Relaxed structures: I4/mmm In(101) on P4/mmm MnPd(001)

5 cells of In(101) on 3 of MnPd(001), with [1-3-1] along [010]; the film is strained by +2.6% and −0.9% in the plane and −1.2% along its normal. The learned potential PET-MAD placed the film on the substrate, for up to three pairs of terminations. DFT then relaxed up to 6 Å on each side of the interface, with the rest of the substrate held and the rest of the film rigid, and the same atoms of each slab alone.

The interface (In25Mn24Pd24), relaxed in r2SCAN+rVV10:
73
Lattice="4.0187 4.0187 0 -8.0373 4.0187 0 0 0 38.4" pbc="T T F"
Pd -4.019 2.009 6.547
Pd 0 2.009 6.547
Pd -6.028 4.019 6.547
Pd -2.009 4.019 6.547
Pd 2.009 4.019 6.547
Pd -4.019 6.028 6.547
Mn 0 0 8.346
Mn -2.009 2.009 8.346
Mn 2.009 2.009 8.346
Mn -4.019 4.019 8.346
Mn 0 4.019 8.346
Mn -2.009 6.028 8.346
Pd -4.019 2.009 10.146
Pd 0 2.009 10.146
Pd -6.028 4.019 10.146
Pd -2.009 4.019 10.146
Pd 2.009 4.019 10.146
Pd -4.019 6.028 10.146
Mn 0 0 11.946
Mn -2.009 2.009 11.946
Mn 2.009 2.009 11.946
Mn -4.019 4.019 11.946
Mn 0 4.019 11.946
Mn -2.009 6.028 11.946
Pd -4.019 2.009 13.745
Pd 0 2.009 13.745
Pd -6.028 4.019 13.745
Pd -2.009 4.019 13.745
Pd 2.009 4.019 13.745
Pd -4.019 6.028 13.745
Mn -2.014 2.013 15.54
Mn -4.019 4.018 15.543
Mn -0.004 4.021 15.541
Mn -6.026 6.024 15.541
Mn -2.009 6.027 15.545
Mn -4.016 8.034 15.541
Pd 2.008 4.018 17.343
Pd -4.024 2.015 17.369
Pd -0.003 2.008 17.358
Pd -6.028 4.019 17.365
Pd -2.01 4.016 17.367
Pd -4.014 6.019 17.367
Mn -1.998 1.988 19.149
Mn 1.996 2.029 19.14
Mn 0.018 4.011 19.143
Mn 3.995 4.02 19.138
Mn -4.017 4.019 19.171
Mn -2.011 6.028 19.163
In 2.015 4.02 21.348
In -4.195 2.182 21.378
In -6.486 4.485 21.432
In -3.828 5.857 21.399
In -1.529 3.548 21.477
In -4.364 2.191 24.343
In -1.118 2.882 24.315
In 2.027 3.768 24.306
In -6.783 4.594 24.346
In -3.555 5.366 24.324
In -0.643 1.218 26.941
In -3.054 3.629 26.941
In 0.161 4.433 26.941
In -5.465 6.04 26.941
In -2.25 6.844 26.941
In -2.494 1.74 29.535
In 0.721 2.543 29.535
In -4.905 4.151 29.535
In -1.69 4.954 29.535
In -4.101 7.366 29.535
In -4.342 2.281 32.221
In -1.127 3.085 32.221
In 2.087 3.888 32.221
In -6.753 4.692 32.221
In -3.539 5.496 32.221

The strained slab of I4/mmm In(101) alone (In25), relaxed in r2SCAN+rVV10:
25
Lattice="4.0187 4.0187 0 -8.0373 4.0187 0 0 0 24" pbc="T T F"
In -2.694 1.554 6.628
In 0.521 2.358 6.626
In -5.103 3.967 6.631
In -1.89 4.769 6.63
In -4.3 7.182 6.628
In -1.238 2.995 9.315
In 1.976 3.8 9.315
In -6.865 4.605 9.316
In -3.649 5.408 9.316
In -0.434 6.211 9.317
In -0.748 1.173 11.993
In -3.159 3.584 11.993
In 0.056 4.388 11.993
In -5.57 5.996 11.993
In -2.355 6.799 11.993
In -2.599 1.695 14.587
In 0.616 2.499 14.587
In -5.01 4.106 14.587
In -1.795 4.91 14.587
In -4.207 7.321 14.587
In -4.447 2.236 17.274
In -1.232 3.04 17.274
In 1.982 3.844 17.274
In -6.859 4.648 17.274
In -3.644 5.451 17.274

The interface (In25Mn24Pd24), relaxed in r2SCAN+rVV10:
73
Lattice="4.0187 4.0187 0 -8.0373 4.0187 0 0 0 38.4" pbc="T T F"
Mn 0 0 6.61
Mn -2.009 2.009 6.61
Mn 2.009 2.009 6.61
Mn -4.019 4.019 6.61
Mn 0 4.019 6.61
Mn -2.009 6.028 6.61
Pd -4.019 2.009 8.41
Pd 0 2.009 8.41
Pd -6.028 4.019 8.41
Pd -2.009 4.019 8.41
Pd 2.009 4.019 8.41
Pd -4.019 6.028 8.41
Mn 0 0 10.209
Mn -2.009 2.009 10.209
Mn 2.009 2.009 10.209
Mn -4.019 4.019 10.209
Mn 0 4.019 10.209
Mn -2.009 6.028 10.209
Pd -4.019 2.009 12.009
Pd 0 2.009 12.009
Pd -6.028 4.019 12.009
Pd -2.009 4.019 12.009
Pd 2.009 4.019 12.009
Pd -4.019 6.028 12.009
Mn 0 0 13.809
Mn -2.009 2.009 13.809
Mn 2.009 2.009 13.809
Mn -4.019 4.019 13.809
Mn 0 4.019 13.809
Mn -2.009 6.028 13.809
Pd -4.022 2.013 15.604
Pd 0.001 2.007 15.608
Pd -6.024 4.016 15.606
Pd -2.014 4.021 15.605
Pd 2.01 4.016 15.607
Pd -4.018 6.023 15.605
Mn -2.015 2.011 17.413
Mn -4.02 4.019 17.445
Mn -0.008 4.022 17.409
Mn -6.022 6.021 17.43
Mn -2.014 6.029 17.425
Mn -4.011 8.025 17.413
Pd -0.012 2.004 19.16
Pd -6.038 4.013 19.227
Pd -2.001 4.019 19.206
Pd 2.009 4.018 19.164
Pd -4.015 6.035 19.234
Pd -0.001 6.01 19.198
In -0.164 0.173 21.187
In -1.933 5.976 21.183
In 0.322 3.676 21.253
In -2.528 2.511 21.386
In -5.161 5.146 21.518
In 1.079 1.83 23.941
In -1.277 4.226 23.933
In 2.012 4.901 23.93
In -3.605 6.62 23.947
In -4.416 3.341 23.955
In -0.624 2.543 26.689
In 2.591 3.347 26.689
In -6.25 4.15 26.689
In -3.035 4.954 26.689
In 0.18 5.758 26.689
In -0.064 0.653 29.283
In -2.475 3.065 29.283
In 0.74 3.868 29.283
In -4.886 5.476 29.283
In -1.671 6.279 29.283
In -1.912 1.195 31.97
In 1.303 1.999 31.97
In -4.323 3.606 31.97
In -1.108 4.41 31.97
In -3.52 6.821 31.97
